Relaxed structures: BaRaCaTeO6

In BaRaCaTeO6, every Te atom was replaced by S, Se or W. Each began in the structure of BaRaCaTeO6, and the atoms and the lattice relaxed within its symmetry.

BaRaCaTeO6 (F-43m), relaxed in r2SCAN (our DFT code):
{"group": "F-43m", "cell": {"a": 8.464}, "sites": [["Ba", "4d", 0.25, 0.25, 0.75], ["Ca", "4a", 0, 0, 0], ["O", "24f", 0, 0, 0.2713], ["Ra", "4c", 0.25, 0.25, 0.25], ["Te", "4b", 0, 0, 0.5]]}

BaRaCaTeO6 (F-43m), relaxed in PBEsol (VASP):
{"group": "F-43m", "cell": {"a": 8.427}, "sites": [["Ba", "4d", 0.25, 0.25, 0.75], ["Ca", "4a", 0, 0, 0], ["O", "24f", 0, 0, 0.2695], ["Ra", "4c", 0.25, 0.25, 0.25], ["Te", "4b", 0, 0, 0.5]]}

BaRaCaTeO6 (F-43m), relaxed in PBEsol+D3(BJ) (our DFT code):
{"group": "F-43m", "cell": {"a": 8.353}, "sites": [["Ba", "4d", 0.25, 0.25, 0.75], ["Ca", "4a", 0, 0, 0], ["O", "24f", 0, 0, 0.2687], ["Ra", "4c", 0.25, 0.25, 0.25], ["Te", "4b", 0, 0, 0.5]]}

BaRaCaTeO6 (F-43m), relaxed in vdW-DF2 (VASP):
{"group": "F-43m", "cell": {"a": 8.677}, "sites": [["Ba", "4d", 0.25, 0.25, 0.75], ["Ca", "4a", 0, 0, 0], ["O", "24f", 0, 0, 0.2699], ["Ra", "4c", 0.25, 0.25, 0.25], ["Te", "4b", 0, 0, 0.5]]}

BaRaCaTeO6 (F-43m), relaxed in r2SCAN+D3(BJ) (our DFT code):
{"group": "F-43m", "cell": {"a": 8.433}, "sites": [["Ba", "4d", 0.25, 0.25, 0.75], ["Ca", "4a", 0, 0, 0], ["O", "24f", 0, 0, 0.2709], ["Ra", "4c", 0.25, 0.25, 0.25], ["Te", "4b", 0, 0, 0.5]]}

BaRaCaSO6 (F-43m), relaxed in PBEsol (VASP):
{"group": "F-43m", "cell": {"a": 8.046}, "sites": [["Ba", "4d", 0.25, 0.25, 0.75], ["Ca", "4a", 0, 0, 0], ["O", "24f", 0, 0, 0.2879], ["Ra", "4c", 0.25, 0.25, 0.25], ["S", "4b", 0, 0, 0.5]]}

BaRaCaSO6 (F-43m), relaxed in PBEsol+D3(BJ) (our DFT code):
{"group": "F-43m", "cell": {"a": 7.979}, "sites": [["Ba", "4d", 0.25, 0.25, 0.75], ["Ca", "4a", 0, 0, 0], ["O", "24f", 0, 0, 0.2871], ["Ra", "4c", 0.25, 0.25, 0.25], ["S", "4b", 0, 0, 0.5]]}

BaRaCaSO6 (F-43m), relaxed in vdW-DF2 (VASP):
{"group": "F-43m", "cell": {"a": 8.314}, "sites": [["Ba", "4d", 0.25, 0.25, 0.75], ["Ca", "4a", 0, 0, 0], ["O", "24f", 0, 0, 0.2865], ["Ra", "4c", 0.25, 0.25, 0.25], ["S", "4b", 0, 0, 0.5]]}

BaRaCaSO6 (F-43m), relaxed in r2SCAN+D3(BJ) (our DFT code):
{"group": "F-43m", "cell": {"a": 8.066}, "sites": [["Ba", "4d", 0.25, 0.25, 0.75], ["Ca", "4a", 0, 0, 0], ["O", "24f", 0, 0, 0.2887], ["Ra", "4c", 0.25, 0.25, 0.25], ["S", "4b", 0, 0, 0.5]]}

BaRaCaSeO6 (F-43m), relaxed in PBEsol (VASP):
{"group": "F-43m", "cell": {"a": 8.23}, "sites": [["Ba", "4d", 0.25, 0.25, 0.75], ["Ca", "4a", 0, 0, 0], ["O", "24f", 0, 0, 0.2776], ["Ra", "4c", 0.25, 0.25, 0.25], ["Se", "4b", 0, 0, 0.5]]}

BaRaCaSeO6 (F-43m), relaxed in PBEsol+D3(BJ) (our DFT code):
{"group": "F-43m", "cell": {"a": 8.154}, "sites": [["Ba", "4d", 0.25, 0.25, 0.75], ["Ca", "4a", 0, 0, 0], ["O", "24f", 0, 0, 0.2771], ["Ra", "4c", 0.25, 0.25, 0.25], ["Se", "4b", 0, 0, 0.5]]}

BaRaCaSeO6 (F-43m), relaxed in vdW-DF2 (VASP):
{"group": "F-43m", "cell": {"a": 8.505}, "sites": [["Ba", "4d", 0.25, 0.25, 0.75], ["Ca", "4a", 0, 0, 0], ["O", "24f", 0, 0, 0.2763], ["Ra", "4c", 0.25, 0.25, 0.25], ["Se", "4b", 0, 0, 0.5]]}

BaRaCaSeO6 (F-43m), relaxed in r2SCAN+D3(BJ) (our DFT code):
{"group": "F-43m", "cell": {"a": 8.237}, "sites": [["Ba", "4d", 0.25, 0.25, 0.75], ["Ca", "4a", 0, 0, 0], ["O", "24f", 0, 0, 0.279], ["Ra", "4c", 0.25, 0.25, 0.25], ["Se", "4b", 0, 0, 0.5]]}

BaRaCaWO6 (F-43m), relaxed in PBEsol (VASP):
{"group": "F-43m", "cell": {"a": 8.413}, "sites": [["Ba", "4d", 0.25, 0.25, 0.75], ["Ca", "4a", 0, 0, 0], ["O", "24f", 0, 0, 0.2705], ["Ra", "4c", 0.25, 0.25, 0.25], ["W", "4b", 0, 0, 0.5]]}

BaRaCaWO6 (F-43m), relaxed in PBEsol+D3(BJ) (our DFT code):
{"group": "F-43m", "cell": {"a": 8.339}, "sites": [["Ba", "4d", 0.25, 0.25, 0.75], ["Ca", "4a", 0, 0, 0], ["O", "24f", 0, 0, 0.2699], ["Ra", "4c", 0.25, 0.25, 0.25], ["W", "4b", 0, 0, 0.5]]}

BaRaCaWO6 (F-43m), relaxed in vdW-DF2 (VASP):
{"group": "F-43m", "cell": {"a": 8.651}, "sites": [["Ba", "4d", 0.25, 0.25, 0.75], ["Ca", "4a", 0, 0, 0], ["O", "24f", 0, 0, 0.2715], ["Ra", "4c", 0.25, 0.25, 0.25], ["W", "4b", 0, 0, 0.5]]}

BaRaCaWO6 (F-43m), relaxed in r2SCAN+D3(BJ) (our DFT code):
{"group": "F-43m", "cell": {"a": 8.427}, "sites": [["Ba", "4d", 0.25, 0.25, 0.75], ["Ca", "4a", 0, 0, 0], ["O", "24f", 0, 0, 0.2716], ["Ra", "4c", 0.25, 0.25, 0.25], ["W", "4b", 0, 0, 0.5]]}

BaRaCaSeO6 (F-43m), held on the lattice of BaRaCaTeO6, relaxed in r2SCAN (our DFT code):
{"group": "F-43m", "cell": {"a": 8.464}, "sites": [["Ba", "4d", 0.25, 0.25, 0.75], ["Ca", "4a", 0, 0, 0], ["O", "24f", 0, 0, 0.2816], ["Ra", "4c", 0.25, 0.25, 0.25], ["Se", "4b", 0, 0, 0.5]]}

BaRaCaSeO6 (F-43m), held on the lattice of BaRaCaTeO6, relaxed in PBEsol (VASP):
{"group": "F-43m", "cell": {"a": 8.428}, "sites": [["Ba", "4d", 0.25, 0.25, 0.75], ["Ca", "4a", 0, 0, 0], ["O", "24f", 0, 0, 0.2798], ["Ra", "4c", 0.25, 0.25, 0.25], ["Se", "4b", 0, 0, 0.5]]}

BaRaCaSeO6 (F-43m), held on the lattice of BaRaCaTeO6, relaxed in PBEsol+D3(BJ) (our DFT code):
{"group": "F-43m", "cell": {"a": 8.353}, "sites": [["Ba", "4d", 0.25, 0.25, 0.75], ["Ca", "4a", 0, 0, 0], ["O", "24f", 0, 0, 0.2793], ["Ra", "4c", 0.25, 0.25, 0.25], ["Se", "4b", 0, 0, 0.5]]}

BaRaCaSeO6 (F-43m), held on the lattice of BaRaCaTeO6, relaxed in vdW-DF2 (VASP):
{"group": "F-43m", "cell": {"a": 8.677}, "sites": [["Ba", "4d", 0.25, 0.25, 0.75], ["Ca", "4a", 0, 0, 0], ["O", "24f", 0, 0, 0.2776], ["Ra", "4c", 0.25, 0.25, 0.25], ["Se", "4b", 0, 0, 0.5]]}

BaRaCaSeO6 (F-43m), held on the lattice of BaRaCaTeO6, relaxed in r2SCAN+D3(BJ) (our DFT code):
{"group": "F-43m", "cell": {"a": 8.433}, "sites": [["Ba", "4d", 0.25, 0.25, 0.75], ["Ca", "4a", 0, 0, 0], ["O", "24f", 0, 0, 0.2812], ["Ra", "4c", 0.25, 0.25, 0.25], ["Se", "4b", 0, 0, 0.5]]}
